Relaxed structures: P-3m1 PtSe2(0001) on Pm-3m BaNbO3(111)

7 cells of PtSe2(0001) on 3 of BaNbO3(111), with [1-540] along [1-21]; the film is strained by +1.4% and +1.4% in the plane and −2.1% along its normal. The learned potential PET-MAD placed the film on the substrate, for up to three pairs of terminations. DFT then relaxed up to 6 Å on each side of the interface, with the rest of the substrate held and the rest of the film rigid, and the same atoms of each slab alone.

The interface (15 Ba, 15 Nb, 45 O, 21 Pt and 42 Se atoms), relaxed in r2SCAN+rVV10:
138
Lattice="0 10.0112 0 -8.67 -5.0056 0 0 0 38.4" pbc="T T F"
Ba -5.785 -3.33 6.518
Ba -2.895 1.675 6.518
Ba -0.005 6.681 6.518
O -8.651 -3.369 6.832
O -7.208 -0.8 6.834
O -4.379 -0.839 6.839
O -1.428 -0.8 6.834
O -5.761 1.636 6.832
O -7.269 4.166 6.839
O -4.318 4.206 6.834
O -1.489 4.166 6.839
O -2.871 6.642 6.832
Nb -5.784 0.002 7.658
Nb -0.004 0.002 7.658
Nb -2.894 5.008 7.658
Ba -2.892 -1.667 8.872
Ba -5.782 3.338 8.872
Ba -0.002 3.338 8.872
O -5.785 -1.698 9.159
O -4.306 0.848 9.158
O -7.249 0.853 9.158
O -1.469 0.853 9.158
O -2.896 3.307 9.159
O -7.196 5.854 9.158
O -4.359 5.859 9.158
O -1.416 5.854 9.158
O -0.005 8.313 9.159
Nb -5.78 -3.336 10.184
Nb -2.89 1.67 10.184
Nb 0 6.676 10.184
O -7.225 -2.503 11.443
O -4.335 -2.503 11.443
Ba -5.78 0 11.443
O -2.89 0 11.443
Ba 0 0 11.443
O -7.225 2.503 11.443
O -4.335 2.503 11.443
O -1.445 2.503 11.443
O -5.78 5.006 11.443
Ba -2.89 5.006 11.443
O 0 5.006 11.443
O -1.445 7.508 11.443
Nb -8.668 -1.669 12.618
Nb -5.779 3.337 12.618
Nb -2.888 8.343 12.618
Ba -8.667 1.666 13.745
Ba -2.887 1.668 13.664
Ba -5.779 -3.337 13.755
O -7.247 -0.828 13.768
O -4.317 -0.836 13.788
O -5.781 1.665 13.809
O -0.002 1.679 13.785
O -7.217 4.144 13.764
O -4.343 4.165 13.787
O -1.442 4.179 13.81
O -2.87 6.695 13.766
O -1.437 9.173 13.808
Nb -5.814 -0.041 14.997
Nb -8.614 4.991 14.994
Nb -2.904 5.065 14.997
O -5.856 -1.74 16.028
O -7.122 5.803 16.024
O -4.354 5.944 16.024
O -7.269 0.793 16.149
O -1.421 0.826 16.146
O -8.613 3.312 16.145
O -2.891 3.361 16.141
O -1.452 5.911 16.145
Ba -8.573 -1.708 16.17
O -4.354 0.825 16.152
Ba -5.787 3.432 16.167
Ba -2.969 8.286 16.176
Nb -2.886 1.671 16.994
Nb -8.663 1.67 17.202
Nb -5.781 6.667 17.408
Se -7.81 -3.933 18.952
Se -5.279 -1.295 18.957
Se -4.267 5.209 18.955
Se -6.767 2.308 19.126
Se -0.413 4.691 19.118
Se -1.522 7.998 19.139
Se -2.893 1.651 19.42
Pt -5.788 6.666 20.419
Pt -7.048 0.213 20.492
Pt -0.78 2.409 20.53
Pt -4.604 3.112 20.538
Pt -8.242 3.792 20.508
Pt -2.065 5.972 20.514
Pt -3.3 -0.551 20.555
Se -7.385 -1.905 21.713
Se -6.232 4.557 21.714
Se -3.739 7.324 21.725
Se -1.148 0.22 21.78
Se -5.017 0.862 21.768
Se -2.521 3.881 21.768
Se -8.668 1.653 21.875
Se -7.839 -4.059 24.204
Se -5.362 -1.198 24.204
Se -2.884 1.662 24.204
Se -6.6 2.377 24.204
Se -0.407 4.522 24.204
Se -4.123 5.238 24.204
Se -1.646 8.098 24.204
Pt -3.298 -0.483 25.477
Pt -7.013 0.232 25.477
Pt -0.821 2.377 25.477
Pt -4.536 3.092 25.477
Pt -8.252 3.807 25.477
Pt -2.059 5.953 25.477
Pt -5.775 6.668 25.477
Se -7.426 -1.914 26.75
Se -1.233 0.231 26.75
Se -4.949 0.946 26.75
Se -8.664 1.661 26.75
Se -2.471 3.807 26.75
Se -6.187 4.522 26.75
Se -3.71 7.382 26.75
Se -7.837 -4.06 29.421
Se -5.36 -1.2 29.421
Se -2.883 1.66 29.421
Se -6.598 2.376 29.421
Se -0.405 4.521 29.421
Se -4.121 5.236 29.421
Se -1.644 8.096 29.421
Pt -3.294 -0.485 30.678
Pt -7.01 0.23 30.678
Pt -0.817 2.375 30.678
Pt -4.533 3.09 30.678
Pt -8.249 3.805 30.678
Pt -2.056 5.951 30.678
Pt -5.771 6.666 30.678
Se -7.423 -1.916 31.955
Se -1.23 0.229 31.955
Se -4.946 0.944 31.955
Se -8.662 1.659 31.955
Se -2.469 3.805 31.955
Se -6.185 4.52 31.955
Se -3.708 7.38 31.955

The slab of Pm-3m BaNbO3(111) alone (15 Ba, 15 Nb and 45 O atoms), relaxed in r2SCAN+rVV10:
75
Lattice="0 10.0112 0 -8.67 -5.0056 0 0 0 24" pbc="T T F"
Ba -5.785 -3.33 6.761
Ba -2.895 1.675 6.761
Ba -0.005 6.681 6.761
O -8.651 -3.369 7.075
O -7.208 -0.8 7.077
O -4.379 -0.839 7.082
O -1.428 -0.8 7.077
O -5.761 1.636 7.075
O -7.269 4.166 7.082
O -4.318 4.206 7.077
O -1.489 4.166 7.082
O -2.871 6.642 7.075
Nb -5.784 0.002 7.902
Nb -0.004 0.002 7.902
Nb -2.894 5.008 7.902
Ba -2.892 -1.667 9.115
Ba -5.782 3.338 9.115
Ba -0.002 3.338 9.115
O -5.785 -1.698 9.402
O -4.306 0.848 9.401
O -7.249 0.853 9.401
O -1.469 0.853 9.401
O -2.896 3.307 9.402
O -7.196 5.854 9.401
O -4.359 5.859 9.401
O -1.416 5.854 9.401
O -0.005 8.313 9.402
Nb -5.78 -3.336 10.427
Nb -2.89 1.67 10.427
Nb 0 6.676 10.427
O -7.225 -2.503 11.686
O -4.335 -2.503 11.686
Ba -5.78 0 11.686
O -2.89 0 11.686
Ba 0 0 11.686
O -7.225 2.503 11.686
O -4.335 2.503 11.686
O -1.445 2.503 11.686
O -5.78 5.006 11.686
Ba -2.89 5.006 11.686
O 0 5.006 11.686
O -1.445 7.508 11.686
Nb -2.891 -1.667 12.861
Nb -5.781 3.338 12.861
Nb -0.001 3.338 12.861
Ba -5.783 -3.335 13.905
Ba -2.893 1.67 13.905
Ba -0.003 6.676 13.905
O -7.235 -0.837 14.075
O -4.327 -0.839 14.069
O -1.455 -0.837 14.075
O -5.782 1.679 14.076
O -0.002 1.679 14.076
O -7.217 4.167 14.069
O -4.345 4.168 14.075
O -1.437 4.167 14.069
O -2.892 6.685 14.076
Nb -5.78 0 15.233
Nb -0.001 0 15.233
Nb -2.891 5.005 15.233
Ba -8.668 -1.671 16.265
Ba -5.778 3.335 16.265
Ba -2.888 8.341 16.265
O -5.777 -1.632 16.508
O -7.182 0.808 16.521
O -4.368 0.811 16.511
O -1.402 0.808 16.521
O -8.667 3.374 16.508
O -2.887 3.374 16.508
O -7.258 5.817 16.512
O -4.292 5.814 16.521
O -1.478 5.816 16.512
Nb -8.666 1.665 17.258
Nb -2.886 1.665 17.258
Nb -5.777 6.671 17.258

The strained slab of P-3m1 PtSe2(0001) alone (21 Pt and 42 Se atoms), relaxed in r2SCAN+rVV10:
63
Lattice="0 10.0112 0 -8.67 -5.0056 0 0 0 26.88" pbc="T T F"
Se -7.836 -4.048 6.984
Se -5.361 -1.185 6.983
Se -2.878 1.673 6.982
Se -6.598 2.389 6.984
Se -0.405 4.537 6.982
Se -4.123 5.249 6.981
Se -1.643 8.11 6.985
Pt -5.77 -3.331 8.266
Pt -3.295 -0.471 8.266
Pt -7.01 0.243 8.267
Pt -0.816 2.39 8.266
Pt -4.531 3.104 8.264
Pt -8.247 3.819 8.266
Pt -2.057 5.964 8.267
Se -7.422 -1.902 9.528
Se -1.231 0.245 9.526
Se -4.945 0.96 9.525
Se -8.661 1.674 9.528
Se -2.468 3.821 9.527
Se -6.182 4.536 9.527
Se -3.705 7.396 9.527
Se -7.831 -4.036 12.171
Se -5.354 -1.176 12.171
Se -2.877 1.684 12.171
Se -6.593 2.399 12.171
Se -0.4 4.545 12.171
Se -4.115 5.26 12.171
Se -1.638 8.12 12.171
Pt -5.767 -3.321 13.444
Pt -3.29 -0.461 13.444
Pt -7.006 0.254 13.444
Pt -0.813 2.399 13.444
Pt -4.529 3.114 13.444
Pt -8.244 3.829 13.444
Pt -2.051 5.975 13.444
Se -7.418 -1.892 14.716
Se -1.225 0.253 14.716
Se -4.941 0.968 14.716
Se -8.657 1.683 14.716
Se -2.464 3.829 14.716
Se -6.18 4.544 14.716
Se -3.703 7.404 14.716
Se -7.829 -4.038 17.388
Se -5.352 -1.178 17.388
Se -2.875 1.683 17.388
Se -6.591 2.398 17.388
Se -0.398 4.543 17.388
Se -4.114 5.258 17.388
Se -1.636 8.118 17.388
Pt -5.764 -3.324 18.645
Pt -3.287 -0.463 18.645
Pt -7.003 0.252 18.645
Pt -0.81 2.397 18.645
Pt -4.525 3.112 18.645
Pt -8.241 3.827 18.645
Pt -2.048 5.973 18.645
Se -7.416 -1.894 19.922
Se -1.223 0.251 19.922
Se -4.939 0.966 19.922
Se -8.654 1.681 19.922
Se -2.461 3.827 19.922
Se -6.177 4.542 19.922
Se -3.7 7.402 19.922

The interface (15 Ba, 15 Nb, 45 O, 21 Pt and 42 Se atoms), relaxed in r2SCAN+rVV10:
138
Lattice="0 10.0112 0 -8.67 -5.0056 0 0 0 40.32" pbc="T T F"
Nb -8.668 -5 6.793
Nb -5.779 0.005 6.793
Nb -2.889 5.011 6.793
O -7.194 -4.144 7.508
O -5.784 -1.699 7.515
O -7.266 0.855 7.494
O -4.304 0.861 7.508
O -1.486 0.855 7.494
O -2.894 3.307 7.515
O -4.376 5.861 7.494
O -1.414 5.867 7.508
O -0.004 8.312 7.515
Ba -2.893 -1.666 7.801
Ba -5.783 3.34 7.801
Ba -0.003 3.34 7.801
Nb -5.779 -3.336 8.828
Nb -2.889 1.669 8.828
Nb 0.001 6.675 8.828
O -7.229 -2.502 9.988
O -2.89 -0.007 9.985
O -7.216 2.504 9.987
O -4.339 2.503 9.988
O -1.437 2.504 9.987
O -5.78 4.999 9.985
O 0 4.999 9.985
O -4.327 7.51 9.987
O -1.449 7.509 9.988
Ba -5.781 -0.002 10.115
Ba -2.891 5.004 10.115
Ba -0.001 10.009 10.115
Nb -8.669 -1.669 11.195
Nb -5.779 3.337 11.195
Nb -2.889 8.342 11.195
O -7.197 -0.853 12.317
O -4.333 -0.801 12.316
O -5.804 1.654 12.317
O -0.023 1.654 12.317
O -7.226 4.199 12.315
O -4.311 4.16 12.317
O -1.447 4.198 12.318
O -2.91 6.66 12.321
O -1.419 9.161 12.319
Ba -5.779 -3.337 12.459
Ba -2.89 1.668 12.458
Ba 0.001 6.674 12.459
Nb -8.668 5.004 13.645
Nb -5.776 -0.002 13.654
Nb -2.888 5.006 13.653
O -7.278 -4.118 14.615
O -5.689 -1.653 14.611
O -7.256 0.754 14.603
O -1.461 0.759 14.619
O -4.389 0.901 14.614
O -2.829 3.348 14.606
O -8.591 3.359 14.624
O -4.356 5.779 14.61
O -1.486 5.883 14.613
Ba -8.664 -1.672 14.99
Ba -5.783 3.337 14.998
Ba -2.884 8.341 15.007
Nb -8.664 1.634 16.172
Nb -2.913 1.697 16.168
Nb -5.749 6.673 16.173
O -7.029 -2.29 16.947
O -1.367 2.273 16.948
O -3.16 0.066 16.956
O -7.12 2.208 16.956
O -4.16 2.734 16.994
O -0.266 5.035 16.99
O -6.05 5.054 16.955
O -4.226 7.24 16.999
O -1.262 7.693 16.959
Ba -0.02 0.012 17.441
Ba -5.767 -0.019 17.723
Ba -2.858 4.997 17.765
Se -7.319 -1.485 20.565
Se -3.628 -0.783 20.56
Se -6.082 2.065 20.565
Se -2.376 2.783 20.563
Se -4.861 5.663 20.571
Se -1.128 6.374 20.561
Se -8.564 4.935 20.651
Pt -5.267 -2.198 21.864
Pt -7.738 0.649 21.861
Pt -4.033 1.362 21.861
Pt -0.316 2.095 21.873
Pt -6.493 4.224 21.874
Pt -2.79 4.944 21.856
Pt -1.562 8.509 21.87
Se -6.915 -3.622 23.142
Se -5.68 -0.059 23.13
Se -1.977 0.656 23.138
Se -8.155 2.789 23.138
Se -4.435 3.515 23.126
Se -0.729 4.239 23.125
Se -3.208 7.087 23.126
Se -7.333 -1.465 25.687
Se -3.618 -0.75 25.687
Se -6.095 2.111 25.687
Se -2.379 2.826 25.687
Se -8.572 4.971 25.687
Se -4.856 5.686 25.687
Se -1.141 6.401 25.687
Pt -5.269 -2.18 26.96
Pt -7.746 0.681 26.96
Pt -4.03 1.396 26.96
Pt -0.315 2.111 26.96
Pt -6.507 4.256 26.96
Pt -2.792 4.971 26.96
Pt -1.553 8.547 26.96
Se -6.92 -3.611 28.232
Se -5.681 -0.035 28.232
Se -1.966 0.68 28.232
Se -8.158 2.825 28.232
Se -4.443 3.54 28.232
Se -0.727 4.255 28.232
Se -3.204 7.116 28.232
Se -7.333 -1.467 30.903
Se -3.617 -0.752 30.903
Se -6.094 2.108 30.903
Se -2.378 2.823 30.903
Se -8.571 4.968 30.903
Se -4.856 5.684 30.903
Se -1.14 6.399 30.903
Pt -5.269 -2.183 32.161
Pt -7.746 0.677 32.161
Pt -4.03 1.392 32.161
Pt -0.314 2.107 32.161
Pt -6.507 4.252 32.161
Pt -2.792 4.967 32.161
Pt -1.553 8.543 32.161
Se -6.919 -3.614 33.437
Se -5.681 -0.038 33.437
Se -1.965 0.677 33.437
Se -8.158 2.822 33.437
Se -4.442 3.537 33.437
Se -0.727 4.252 33.437
Se -3.204 7.112 33.437

The slab of Pm-3m BaNbO3(111) alone (15 Ba, 15 Nb and 45 O atoms), relaxed in r2SCAN+rVV10:
75
Lattice="0 10.0112 0 -8.67 -5.0056 0 0 0 24" pbc="T T F"
Nb -8.668 -5 6.714
Nb -5.779 0.005 6.714
Nb -2.889 5.011 6.714
O -7.194 -4.144 7.429
O -5.784 -1.699 7.435
O -7.266 0.855 7.414
O -4.304 0.861 7.429
O -1.486 0.855 7.414
O -2.894 3.307 7.435
O -4.376 5.861 7.414
O -1.414 5.867 7.429
O -0.004 8.312 7.435
Ba -2.893 -1.666 7.722
Ba -5.783 3.34 7.722
Ba -0.003 3.34 7.722
Nb -5.779 -3.336 8.748
Nb -2.889 1.669 8.748
Nb 0.001 6.675 8.748
O -7.229 -2.502 9.909
O -2.89 -0.007 9.905
O -7.216 2.504 9.908
O -4.339 2.503 9.909
O -1.437 2.504 9.908
O -5.78 4.999 9.905
O 0 4.999 9.905
O -4.327 7.51 9.908
O -1.449 7.509 9.909
Ba -5.781 -0.002 10.036
Ba -2.891 5.004 10.036
Ba -0.001 10.009 10.036
Nb -8.669 -1.669 11.116
Nb -5.779 3.337 11.116
Nb -2.889 8.342 11.116
O -8.648 -3.353 12.273
O -7.219 -0.81 12.272
O -4.361 -0.84 12.268
O -1.439 -0.811 12.272
O -5.758 1.652 12.273
O -7.251 4.165 12.269
O -4.329 4.195 12.272
O -1.472 4.165 12.269
O -2.868 6.658 12.273
Ba -5.78 -3.337 12.389
Ba -2.89 1.669 12.389
Ba 0 6.674 12.389
Nb -5.778 0 13.521
Nb -8.668 5.005 13.521
Nb -2.888 5.005 13.521
O -5.837 -1.641 14.586
O -4.327 0.767 14.586
O -7.174 0.874 14.582
O -1.394 0.874 14.581
O -2.947 3.365 14.587
O -7.217 5.772 14.587
O -1.437 5.773 14.586
O -4.284 5.88 14.582
O -0.057 8.37 14.586
Ba -8.667 -1.67 14.863
Ba -5.777 3.336 14.864
Ba -2.887 8.341 14.863
Nb -8.666 1.667 16.072
Nb -2.886 1.666 16.072
Nb -5.775 6.673 16.072
O -7.278 -2.688 16.9
O -4.462 -2.362 16.901
O -8.478 0.041 16.9
O -2.696 0.041 16.901
O -4.388 2.316 16.9
O -7.353 2.642 16.901
O -1.572 2.642 16.901
O -5.587 5.047 16.901
O -1.499 7.322 16.9
Ba -5.777 -0.002 17.155
Ba -8.665 5.005 17.155
Ba -2.885 5.003 17.155
